Relaxed crystal structures

LiBaPd (P4/nmm), relaxed in r2SCAN:
{"group": "P4/nmm", "origin": 2, "cell": {"a": 4.395, "c": 8.094}, "sites": [["Ba", "2c", 0.25, 0.25, 0.6741], ["Pd", "2c", 0.25, 0.25, 0.2183], ["Li", "2a", 0.75, 0.25, 0]]}

BaMgPd (P4/nmm), relaxed in r2SCAN:
{"group": "P4/nmm", "origin": 2, "cell": {"a": 4.441, "c": 8.703}, "sites": [["Ba", "2c", 0.25, 0.25, 0.6706], ["Pd", "2c", 0.25, 0.25, 0.1858], ["Mg", "2a", 0.75, 0.25, 0]]}

BaCaPd (P4/nmm), relaxed in r2SCAN:
{"group": "P4/nmm", "origin": 2, "cell": {"a": 4.955, "c": 8.084}, "sites": [["Ba", "2c", 0.25, 0.25, 0.6324], ["Pd", "2c", 0.25, 0.25, 0.2162], ["Ca", "2a", 0.75, 0.25, 0]]}

BaPdZn (P4/nmm), relaxed in r2SCAN:
{"group": "P4/nmm", "origin": 2, "cell": {"a": 4.552, "c": 7.63}, "sites": [["Ba", "2c", 0.25, 0.25, 0.6784], ["Pd", "2c", 0.25, 0.25, 0.1674], ["Zn", "2a", 0.75, 0.25, 0]]}

BaPdAl (P4/nmm), relaxed in r2SCAN:
{"group": "P4/nmm", "origin": 2, "cell": {"a": 4.279, "c": 9.532}, "sites": [["Ba", "2c", 0.25, 0.25, 0.6945], ["Pd", "2c", 0.25, 0.25, 0.1421], ["Al", "2a", 0.75, 0.25, 0]]}

BaPdAl (I41md), relaxed in r2SCAN:
{"group": "I4_1md", "cell": {"a": 4.818, "c": 14.239}, "sites": [["Ba", "4a", 0, 0, 0], ["Pd", "4a", 0, 0, 0.5977], ["Al", "4a", 0, 0, 0.4239]]}

BaPdAl (Cmcm), relaxed in r2SCAN:
{"group": "Cmcm", "cell": {"a": 4.396, "b": 12.038, "c": 5.518}, "sites": [["Ba", "4c", 0, 0.2888, 0.25], ["Pd", "4c", 0, 0.5491, 0.25], ["Al", "4a", 0, 0, 0]]}
